Computed properties of CdAl4Sb4Te (R3m)

CdAl4Sb4Te was derived from HgGa4Sb4Te (R3m; itself a constructed crystal) by replacing Ga by Al, then replacing Hg by Cd.

How was it computed?
We optimised the atoms and lattice with plane-wave PBEsol in VASP, keeping the symmetry. We then ran the hybrid HSE06 (VASP) on the result. For comparison we relaxed it with the machine-learned potential PET-OMAD-S.

Computing times, on virtual CPUs of a shared Intel Xeon server
Method | k-points | One run
PBEsol (VASP) | 9×9×2 | 2.8 min on 2 CPUs
r2SCAN (VASP) | 9×9×2 | 11 min on 2 CPUs
SCAN+rVV10 (VASP) | 9×9×2 | 9.1 min on 1 CPU
r2SCANh (VASP) | 5×5×1 | 2.3 min on 6 CPUs
HSE06 (VASP) | 8×8×2 | 9.5 min on 16 CPUs
PET-OMAD-S | n/a | under 1 s on 1 CPU
One run is the wall time to compute the 10-atom cell from scratch, at fixed geometry with those k-points, plus any analysis of its bands, orbitals and charges, which differs between methods. HSE06 (VASP) takes its exact exchange from every second k-point along each axis.

Spin-orbit coupling is left out of the properties listed below, though the crystal holds Sb and Te.

Where are the atoms?
Trigonal, R3m (No. 160, hexagonal axes), with a = 4.392 Å, c = 54.231 Å
Al 3a (0, 0, 0.1964), 3a (0, 0, 0.3988), 3a (0, 0, 0.5950), 3a (0, 0, 0.7976)
Sb 3a (0, 0, 0.0497), 3a (0, 0, 0.2459), 3a (0, 0, 0.4483), 3a (0, 0, 0.8470)
Te 3a (0, 0, 0.6435)
Cd 3a (0, 0, 0.9990)

Cd has 1 Sb at 2.75 and 3 Te at 2.81 Å.

What does the calculation predict?
Band gap (eV): PBEsol gives 1.15, HSE06 gives 1.86
Formation energy (eV/atom): PBEsol gives −0.158, PET-OMAD-S gives −0.163
Volume per atom (Å³): PBEsol gives 30.20, PET-OMAD-S gives 30.02
Bulk modulus (GPa): PET-OMAD-S gives 50
Harmonic-mean electron mass (m_e): PBEsol gives 0.152
Harmonic-mean hole mass (m_e): PBEsol gives 0.18

In PBEsol the gap is direct; the valence edge is mainly Sb p; the conduction edge is mainly Al s and Sb s.

What is known of its stability?
At 0 K, PET-OMAD-S finds no imaginary vibration in a supercell of 40 atoms.